Relaxed structures: Pbcn FeAl3Si2(001) on Pnma SrHfO3(010)

1 cell of FeAl3Si2(001) on 1 of SrHfO3(010), with [100] along [001]; the film is strained by −3.9% and −4.2% in the plane and +2.3% along its normal. The learned potential PET-MAD placed the film on the substrate, for up to three pairs of terminations. DFT then relaxed up to 6 Å on each side of the interface, with the rest of the substrate held and the rest of the film rigid, and the same atoms of each slab alone.

The interface (18 Al, 6 Fe, 10 Hf, 30 O, 12 Si and 10 Sr atoms), relaxed in r2SCAN+rVV10:
86
Lattice="5.7614 0 0 0 5.779 0 0 0 48" pbc="T T F"
O 4.414 4.239 7.345
O 4.234 1.351 7.352
Hf 5.706 0.008 7.601
Hf 2.937 2.899 7.601
O 1.383 1.493 7.783
O 1.503 4.384 7.783
Sr 2.836 0.076 9.415
Sr 0.044 2.965 9.412
O 3.25 2.837 9.541
O 5.396 5.722 9.54
O 1.238 1.646 11.281
O 1.643 4.537 11.284
Hf 2.87 2.878 11.586
Hf 0.008 5.767 11.587
O 4.139 1.263 11.865
O 4.503 4.152 11.865
O 0.393 0.079 13.61
Sr 5.731 2.748 13.61
O 2.488 2.969 13.61
Sr 2.91 5.638 13.61
O 4.139 1.263 15.355
O 4.503 4.152 15.355
Hf 0 0 15.646
Hf 2.881 2.889 15.646
O 1.258 1.627 15.938
O 1.622 4.516 15.938
Sr 2.851 0.141 17.683
O 3.273 2.81 17.683
Sr 0.03 3.031 17.683
O 5.369 5.7 17.683
O 1.258 1.627 19.428
O 1.622 4.516 19.428
Hf 0 0 19.72
Hf 2.881 2.889 19.72
O 4.139 1.263 20.011
O 4.503 4.152 20.011
O 0.401 0.081 21.755
Sr 5.73 2.742 21.753
O 2.479 2.97 21.755
Sr 2.91 5.632 21.753
O 4.14 1.261 23.486
O 4.5 4.151 23.486
Hf 0 0 23.786
Hf 2.879 2.889 23.786
O 1.256 1.624 24.078
O 1.623 4.514 24.077
Sr 2.849 0.168 25.799
O 3.268 2.783 25.832
Sr 0.029 3.058 25.801
O 5.372 5.671 25.832
Al 5.623 0.059 27.608
Al 3.02 2.944 27.609
Al 0.892 2.066 28.878
Al 1.986 4.953 28.877
Si 3.776 0.969 29.081
Si 4.864 3.861 29.08
Fe 5.734 0.037 30.076
Fe 2.905 2.925 30.076
Si 1.903 0.973 30.907
Si 0.976 3.866 30.911
Al 4.971 2.078 31.075
Al 3.669 4.965 31.079
Al 2.901 2.819 32.432
Al 5.737 5.717 32.433
Al 2.076 0.685 33.769
Al 0.807 3.585 33.765
Si 4.81 1.812 33.924
Si 3.837 4.692 33.921
Fe 2.881 2.738 34.849
Fe 5.76 5.629 34.851
Si 0.958 1.806 35.78
Si 1.927 4.7 35.78
Al 3.683 0.69 35.938
Al 4.959 3.575 35.931
Al 2.873 2.808 37.235
Al 0.004 5.684 37.237
Al 0.762 2.064 38.513
Al 2.123 4.962 38.517
Si 3.855 0.954 38.704
Si 4.788 3.835 38.706
Fe 0.032 0.027 39.606
Fe 2.851 2.917 39.606
Si 0.914 3.842 40.443
Si 1.959 0.958 40.451
Al 4.88 2.044 40.719
Al 3.766 4.933 40.718

The strained slab of Pbcn FeAl3Si2(001) alone (18 Al, 6 Fe and 12 Si atoms), relaxed in r2SCAN+rVV10:
36
Lattice="5.7614 0 0 0 5.779 0 0 0 26.88" pbc="T T F"
Al 3.372 2.851 6.84
Al 5.254 5.748 6.84
Al 0.903 2.04 8.127
Al 1.954 4.927 8.127
Si 3.701 0.925 8.557
Si 4.919 3.819 8.554
Fe 5.711 0.03 9.401
Fe 2.908 2.918 9.398
Si 1.857 0.981 10.241
Si 1.001 3.873 10.243
Al 4.992 2.069 10.456
Al 3.628 4.954 10.459
Al 2.885 2.793 11.762
Al 5.731 5.692 11.763
Al 2.066 0.672 13.076
Al 0.796 3.572 13.072
Si 4.799 1.799 13.232
Si 3.826 4.679 13.229
Fe 2.87 2.725 14.157
Fe 5.749 5.616 14.159
Si 0.947 1.793 15.088
Si 1.916 4.687 15.088
Al 3.673 0.677 15.245
Al 4.948 3.562 15.239
Al 2.862 2.795 16.543
Al 5.755 5.671 16.545
Al 0.751 2.051 17.821
Al 2.112 4.949 17.825
Si 3.844 0.941 18.012
Si 4.777 3.822 18.014
Fe 0.021 0.014 18.914
Fe 2.84 2.904 18.914
Si 1.948 0.945 19.759
Si 0.903 3.829 19.751
Al 4.87 2.031 20.027
Al 3.755 4.92 20.026

The interface (18 Al, 6 Fe, 10 Hf, 30 O, 12 Si and 10 Sr atoms), relaxed in r2SCAN+rVV10:
86
Lattice="5.7614 0 0 0 5.779 0 0 0 48" pbc="T T F"
O 3.241 2.734 7.259
O 5.402 5.622 7.259
Sr 2.999 0.218 7.399
Sr 5.648 3.11 7.403
O 1.177 1.712 9.021
O 1.706 4.602 9.022
Hf 0.015 0.022 9.255
Hf 2.866 2.91 9.255
O 4.068 1.192 9.542
O 4.577 4.08 9.543
O 0.386 0.096 11.338
O 2.497 2.986 11.338
Sr 5.743 2.741 11.355
Sr 2.902 5.629 11.353
O 4.139 1.263 13.078
O 4.503 4.152 13.078
Hf 0 0 13.369
Hf 2.881 2.889 13.369
O 1.258 1.627 13.66
O 1.622 4.516 13.66
Sr 2.851 0.141 15.406
O 3.273 2.81 15.406
Sr 0.03 3.031 15.406
O 5.369 5.7 15.406
O 1.258 1.627 17.151
O 1.622 4.516 17.151
Hf 0 0 17.442
Hf 2.881 2.889 17.442
O 4.139 1.263 17.734
O 4.503 4.152 17.734
O 0.393 0.079 19.479
Sr 5.731 2.748 19.479
O 2.488 2.969 19.479
Sr 2.91 5.638 19.479
O 4.137 1.257 21.224
O 4.505 4.147 21.224
Hf 2.875 2.888 21.512
Hf 0.005 5.777 21.512
O 1.256 1.627 21.791
O 1.625 4.516 21.791
Sr 2.88 0.139 23.527
Sr 0.001 3.029 23.526
O 3.282 2.805 23.556
O 5.361 5.694 23.556
O 1.327 1.528 25.102
O 1.554 4.418 25.103
Hf 0.083 0.017 25.546
Hf 2.799 2.906 25.546
O 4.052 1.12 25.733
O 4.591 4.01 25.733
Al 3.762 0.836 27.512
Al 4.882 3.726 27.512
Si 0.871 1.949 27.937
Si 2.012 4.838 27.937
Fe 2.853 2.83 28.66
Fe 0.029 5.72 28.659
Si 4.768 1.897 29.564
Si 3.877 4.785 29.566
Al 2.127 0.795 29.785
Al 0.756 3.686 29.786
Al 5.756 0.065 31.054
Al 2.887 2.949 31.055
Al 4.95 2.163 32.361
Al 3.699 5.048 32.361
Si 1.931 1.047 32.524
Si 0.957 3.945 32.522
Fe 0.001 0.12 33.449
Fe 2.88 3.008 33.451
Si 3.84 1.053 34.38
Si 4.809 3.937 34.38
Al 0.804 2.168 34.538
Al 2.08 5.062 34.531
Al 5.744 0.055 35.838
Al 2.897 2.956 35.839
Al 3.611 0.771 37.113
Al 5.037 3.657 37.116
Si 1.014 1.865 37.34
Si 1.869 4.76 37.344
Fe 2.918 2.813 38.201
Fe 5.728 5.703 38.202
Si 4.89 1.901 39.009
Si 3.752 4.79 39.008
Al 1.979 0.81 39.464
Al 0.912 3.698 39.465
Al 5.261 0.031 40.748
Al 3.39 2.921 40.755

The strained slab of Pbcn FeAl3Si2(001) alone (18 Al, 6 Fe and 12 Si atoms), relaxed in r2SCAN+rVV10:
36
Lattice="5.7614 0 0 0 5.779 0 0 0 26.88" pbc="T T F"
Al 3.791 0.8 6.847
Al 4.858 3.691 6.847
Si 0.893 1.877 7.145
Si 1.993 4.765 7.144
Fe 2.852 2.793 7.971
Fe 0.035 5.683 7.971
Si 4.791 1.87 8.855
Si 3.858 4.758 8.856
Al 2.11 0.757 9.032
Al 0.779 3.649 9.033
Al 0.007 0.024 10.325
Al 2.88 2.908 10.326
Al 4.955 2.136 11.626
Al 3.698 5.021 11.625
Si 1.933 1.021 11.794
Si 0.959 3.92 11.791
Fe 0.004 0.095 12.719
Fe 2.882 2.983 12.721
Si 3.842 1.027 13.65
Si 4.811 3.912 13.65
Al 0.806 2.143 13.807
Al 2.082 5.037 13.801
Al 5.747 0.029 15.107
Al 2.9 2.93 15.108
Al 3.613 0.746 16.383
Al 5.04 3.631 16.386
Si 1.016 1.839 16.61
Si 1.871 4.735 16.614
Fe 2.921 2.787 17.47
Fe 5.73 5.677 17.472
Si 4.892 1.876 18.278
Si 3.755 4.764 18.277
Al 1.982 0.785 18.733
Al 0.915 3.672 18.734
Al 5.264 0.005 20.017
Al 3.392 2.895 20.025

The interface (18 Al, 6 Fe, 10 Hf, 30 O, 12 Si and 10 Sr atoms), relaxed in r2SCAN+rVV10:
86
Lattice="5.7614 0 0 0 5.779 0 0 0 48" pbc="T T F"
O 3.241 2.734 7.058
O 5.402 5.622 7.057
Sr 2.999 0.218 7.197
Sr 5.648 3.11 7.201
O 1.177 1.712 8.819
O 1.706 4.602 8.82
Hf 0.015 0.022 9.053
Hf 2.866 2.91 9.053
O 4.068 1.192 9.34
O 4.577 4.08 9.341
O 0.386 0.096 11.136
O 2.497 2.986 11.136
Sr 5.743 2.741 11.153
Sr 2.902 5.629 11.151
O 4.139 1.263 12.876
O 4.503 4.152 12.876
Hf 0 0 13.167
Hf 2.881 2.889 13.167
O 1.258 1.627 13.459
O 1.622 4.516 13.459
Sr 2.851 0.141 15.204
O 3.273 2.81 15.204
Sr 0.03 3.031 15.204
O 5.369 5.7 15.204
O 1.258 1.627 16.949
O 1.622 4.516 16.949
Hf 0 0 17.24
Hf 2.881 2.889 17.24
O 4.139 1.263 17.532
O 4.503 4.152 17.532
O 0.393 0.079 19.277
Sr 5.731 2.748 19.277
O 2.488 2.969 19.277
Sr 2.91 5.638 19.277
O 4.153 1.274 21.026
O 4.518 4.151 21.055
Hf 0.017 0.01 21.317
Hf 2.88 2.909 21.32
O 1.261 1.638 21.562
O 1.644 4.54 21.579
Sr 2.931 0.241 23.244
Sr 5.754 3.022 23.225
O 3.234 2.725 23.374
O 5.375 5.717 23.378
O 1.786 4.618 24.772
O 1.113 1.763 25.119
Hf 0.168 5.59 25.422
Hf 2.81 3.022 25.461
O 4.817 3.808 25.554
O 4.263 1.256 25.833
Al 5.754 2.418 26.496
Al 3.622 1.252 27.72
Si 1.84 3.266 27.991
Al 4.679 4.333 27.987
Si 0.806 0.319 28.057
Fe 5.618 2.299 28.912
Fe 2.721 5.162 28.972
Si 4.668 0.36 29.834
Si 3.669 3.163 29.897
Al 1.941 1.445 29.981
Al 0.669 4.324 30.018
Al 5.638 2.194 31.328
Al 2.756 5.095 31.328
Al 4.836 0.06 32.649
Al 3.567 2.961 32.645
Si 1.808 1.188 32.804
Si 0.835 4.068 32.801
Fe 5.64 2.114 33.729
Fe 2.758 5.005 33.731
Si 3.718 1.181 34.66
Si 4.687 4.076 34.66
Al 0.682 0.066 34.818
Al 1.957 2.951 34.811
Al 5.626 2.186 36.114
Al 2.764 5.071 36.13
Al 3.541 1.449 37.446
Al 4.894 4.348 37.413
Si 0.852 0.352 37.639
Si 1.786 3.22 37.619
Fe 5.63 2.298 38.443
Fe 2.78 5.189 38.492
Si 4.683 0.289 39.414
Si 3.669 3.275 39.367
Al 1.93 1.39 39.702
Al 0.811 4.319 39.687
Al 5.371 2.191 40.943

The strained slab of Pbcn FeAl3Si2(001) alone (18 Al, 6 Fe and 12 Si atoms), relaxed in r2SCAN+rVV10:
36
Lattice="5.7614 0 0 0 5.779 0 0 0 28" pbc="T T F"
Al 0.186 2.243 6.767
Al 3.618 1.439 8.055
Al 4.736 4.379 8.054
Si 0.822 0.327 8.353
Si 1.918 3.297 8.368
Fe 2.766 5.239 9.229
Fe 5.676 2.354 9.275
Si 4.7 0.401 10.079
Si 3.77 3.283 10.098
Al 1.998 1.496 10.278
Al 0.688 4.381 10.304
Al 5.687 2.226 11.609
Al 2.791 5.138 11.599
Al 4.87 0.107 12.919
Al 3.601 3.007 12.915
Si 1.843 1.234 13.074
Si 0.869 4.115 13.072
Fe 5.674 2.161 13.999
Fe 2.792 5.052 14.001
Si 3.752 1.228 14.93
Si 4.721 4.123 14.93
Al 0.716 0.113 15.088
Al 1.991 2.998 15.081
Al 5.66 2.233 16.385
Al 2.798 5.118 16.401
Al 3.575 1.496 17.716
Al 4.928 4.395 17.683
Si 0.886 0.399 17.91
Si 1.82 3.267 17.889
Fe 5.664 2.345 18.713
Fe 2.814 5.236 18.762
Si 3.703 3.322 19.637
Si 4.717 0.336 19.685
Al 1.964 1.437 19.972
Al 0.845 4.366 19.957
Al 5.405 2.238 21.213
